Relaxed crystal structures

La3Lu2Al3O12 (Ia-3d), relaxed in HSE06:
{"group": "Ia-3d", "cell": {"a": 12.897}, "sites": [["La", "24c", 0.125, 0, 0.25], ["Lu", "16a", 0, 0, 0], ["Al", "24d", 0.375, 0, 0.25], ["O", "96h", -0.0349, 0.0538, 0.1591]]}

NaLaSiO4 (Pnma), relaxed in HSE06:
{"group": "Pbnm", "cell": {"a": 5.225, "b": 11.575, "c": 6.777}, "sites": [["Na", "4a", 0, 0, 0], ["La", "4c", 0.9844, 0.2836, 0.25], ["Si", "4c", 0.4234, 0.0956, 0.25], ["O", "4c", 0.7314, 0.1056, 0.25], ["O", "4c", 0.1873, 0.4644, 0.25], ["O", "8d", 0.2923, 0.1646, 0.0607]]}

Li2LaAlO4 (I-42m), relaxed in HSE06:
{"group": "I-42m", "cell": {"a": 5.182, "c": 6.659}, "sites": [["La", "2b", 0, 0, 0.5], ["Al", "2a", 0, 0, 0], ["Li", "4d", 0, 0.5, 0.25], ["O", "8i", 0.1995, 0.1995, 0.1502]]}

Li4La2BeSiO8 (P-42m), relaxed in HSE06:
{"group": "P-42m", "cell": {"a": 5.124, "c": 6.456}, "sites": [["La", "1c", 0, 0, 0.5], ["La", "1d", 0.5, 0.5, 0], ["Si", "1a", 0, 0, 0], ["Be", "1b", 0.5, 0.5, 0.5], ["Li", "4m", 0, 0.5, 0.267], ["O", "4n", 0.1857, 0.1857, 0.143], ["O", "4n", 0.6919, 0.6919, 0.6504]]}

Li2LaAlO4 (P3121), relaxed in HSE06:
{"group": "P3_121", "cell": {"a": 5.037, "c": 12.394}, "sites": [["La", "3a", 0.4243, 0, "1/3"], ["Al", "3b", 0.2829, 0, "5/6"], ["Li", "6c", 0.3391, 0.9275, 0.0876], ["O", "6c", 0.0472, 0.5095, 0.0527], ["O", "6c", 0.6722, 0.9103, 0.1673]]}

Li16BaLa7Al7SiO32 (I-4), relaxed in HSE06:
{"group": "I-4", "cell": {"a": 10.391, "c": 13.446}, "sites": [["Ba", "2a", 0, 0, 0], ["La", "2b", 0, 0, 0.5], ["La", "4f", 0, 0.5, 0.9957], ["La", "8g", 0.2516, 0.2465, 0.2494], ["Al", "4e", 0, 0, 0.2543], ["Al", "8g", 0.2501, 0.2513, 0.0031], ["Al", "2d", 0, 0.5, 0.75], ["Si", "2c", 0, 0.5, 0.25], ["Li", "8g", -0.0024, 0.2482, 0.1273], ["Li", "8g", 0.0039, 0.2488, 0.376], ["Li", "8g", 0, 0.2476, 0.6235], ["Li", "8g", -0.0016, 0.2474, 0.8734], ["O", "8g", 0.101, 0.1003, 0.328], ["O", "8g", 0.1023, 0.8983, 0.1842], ["O", "8g", 0.0894, 0.5945, 0.3193], ["O", "8g", 0.1008, 0.5961, 0.8254], ["O", "8g", 0.349, 0.3542, 0.0747], ["O", "8g", 0.1565, 0.1625, 0.0883], ["O", "8g", 0.3478, 0.1479, 0.9297], ["O", "8g", 0.1485, 0.347, 0.9264]]}

Li10SrLa4Al4SiO20 (Cm), relaxed in PBE0:
{"group": "Cm", "cell": {"a": 15.185, "b": 7.341, "c": 10.627, "beta": 130.93}, "sites": [["Sr", "2a", 0.002, 0, -0.0023], ["La", "2a", 0.399, 0, 0.1923], ["La", "2a", 0.7987, 0, 0.4041], ["La", "2a", 0.2037, 0, 0.6065], ["La", "2a", 0.5975, 0, 0.7989], ["Al", "2a", 0.4992, 0, 0.003], ["Si", "2a", 0.9004, 0, 0.2016], ["Al", "2a", 0.3004, 0, 0.3964], ["Al", "2a", 0.7009, 0, 0.5996], ["Al", "2a", 0.0997, 0, 0.7985], ["Li", "4b", 0.8032, 0.2472, 0.9027], ["Li", "4b", 0.1964, 0.2488, 0.0967], ["Li", "4b", 0.5966, 0.2509, 0.2945], ["Li", "4b", 0.0033, 0.2494, 0.5027], ["Li", "4b", 0.4013, 0.2535, 0.7031], ["O", "4b", 0.4671, 0.1948, 0.0637], ["O", "2a", 0.649, 0, 0.1016], ["O", "2a", 0.4117, 0, 0.7824], ["O", "4b", 0.8724, 0.1852, 0.2575], ["O", "2a", 0.0399, 0, 0.2979], ["O", "2a", 0.8147, 0, 0.9977], ["O", "4b", 0.2663, 0.1959, 0.4546], ["O", "2a", 0.4507, 0, 0.4984], ["O", "2a", 0.2213, 0, 0.1806], ["O", "4b", 0.6736, 0.1977, 0.6649], ["O", "2a", 0.8472, 0, 0.6866], ["O", "2a", 0.6087, 0, 0.3802], ["O", "4b", 0.0713, 0.2025, 0.8566], ["O", "2a", 0.2487, 0, 0.8936], ["O", "2a", 0.0106, 0, 0.5786]]}

Li10BaLa4Al4SiO20 (Cm), relaxed in PBE0:
{"group": "Cm", "cell": {"a": 15.336, "b": 7.373, "c": 10.753, "beta": 131.35}, "sites": [["Ba", "2a", 0.0018, 0, -0.0016], ["La", "2a", 0.3986, 0, 0.1914], ["La", "2a", 0.7986, 0, 0.4025], ["La", "2a", 0.2041, 0, 0.6072], ["La", "2a", 0.5983, 0, 0.7994], ["Al", "2a", 0.4976, 0, 0.0041], ["Si", "2a", 0.8999, 0, 0.2049], ["Al", "2a", 0.302, 0, 0.3956], ["Al", "2a", 0.7016, 0, 0.5979], ["Al", "2a", 0.0998, 0, 0.7954], ["Li", "4b", 0.8011, 0.2503, 0.9031], ["Li", "4b", 0.1992, 0.2506, 0.0969], ["Li", "4b", 0.5965, 0.2482, 0.2977], ["Li", "4b", 0.0045, 0.2499, 0.5037], ["Li", "4b", 0.4002, 0.2514, 0.6966], ["O", "4b", 0.4648, 0.1893, 0.0671], ["O", "2a", 0.6465, 0, 0.1009], ["O", "2a", 0.4113, 0, 0.7843], ["O", "4b", 0.872, 0.1847, 0.2591], ["O", "2a", 0.0391, 0, 0.3025], ["O", "2a", 0.8131, 0, 0.0016], ["O", "4b", 0.2653, 0.1946, 0.4495], ["O", "2a", 0.453, 0, 0.5036], ["O", "2a", 0.2288, 0, 0.1826], ["O", "4b", 0.6773, 0.1971, 0.6661], ["O", "2a", 0.8447, 0, 0.674], ["O", "2a", 0.6071, 0, 0.3803], ["O", "4b", 0.0727, 0.2036, 0.8525], ["O", "2a", 0.2479, 0, 0.891], ["O", "2a", 0.0113, 0, 0.5771]]}

Li10BaLa4Al4SiO20 (Cm), relaxed in HSE06:
{"group": "Cm", "cell": {"a": 15.344, "b": 7.371, "c": 10.76, "beta": 131.4}, "sites": [["Ba", "2a", 0.0019, 0, -0.0016], ["La", "2a", 0.3986, 0, 0.1912], ["La", "2a", 0.7986, 0, 0.4026], ["La", "2a", 0.2041, 0, 0.6073], ["La", "2a", 0.5983, 0, 0.7994], ["Al", "2a", 0.4976, 0, 0.0041], ["Si", "2a", 0.9, 0, 0.205], ["Al", "2a", 0.3021, 0, 0.3956], ["Al", "2a", 0.7016, 0, 0.5979], ["Al", "2a", 0.0998, 0, 0.7954], ["Li", "4b", 0.8011, 0.2503, 0.9031], ["Li", "4b", 0.1993, 0.2506, 0.0971], ["Li", "4b", 0.5965, 0.2481, 0.2977], ["Li", "4b", 0.0045, 0.25, 0.5037], ["Li", "4b", 0.4002, 0.2513, 0.6965], ["O", "4b", 0.4648, 0.1894, 0.0671], ["O", "2a", 0.6466, 0, 0.1011], ["O", "2a", 0.4112, 0, 0.7842], ["O", "4b", 0.8721, 0.1848, 0.2591], ["O", "2a", 0.0391, 0, 0.3026], ["O", "2a", 0.813, 0, 0.0015], ["O", "4b", 0.2653, 0.1948, 0.4494], ["O", "2a", 0.4531, 0, 0.5039], ["O", "2a", 0.2289, 0, 0.1826], ["O", "4b", 0.6774, 0.1972, 0.666], ["O", "2a", 0.8447, 0, 0.674], ["O", "2a", 0.607, 0, 0.3803], ["O", "4b", 0.0727, 0.2037, 0.8525], ["O", "2a", 0.2479, 0, 0.891], ["O", "2a", 0.0112, 0, 0.5771]]}

Li10BaLa4Al4SiO20 (I-42m), relaxed in HSE06:
{"group": "I-42m", "cell": {"a": 5.202, "c": 33.697}, "sites": [["Ba", "2a", 0, 0, 0], ["Si", "2b", 0, 0, 0.5], ["La", "4e", 0, 0, 0.2009], ["La", "4e", 0, 0, 0.3976], ["Al", "4e", 0, 0, 0.1025], ["Al", "4e", 0, 0, 0.2992], ["Li", "8h", 0, 0.5, 0.0517], ["Li", "8h", 0, 0.5, 0.1514], ["Li", "4d", 0, 0.5, 0.25], ["O", "8i", 0.1772, 0.1772, 0.5297], ["O", "8i", 0.2004, 0.2004, 0.1318], ["O", "8i", 0.2008, 0.2008, 0.9264], ["O", "8i", 0.1995, 0.1995, 0.3287], ["O", "8i", 0.1991, 0.1991, 0.7305]]}
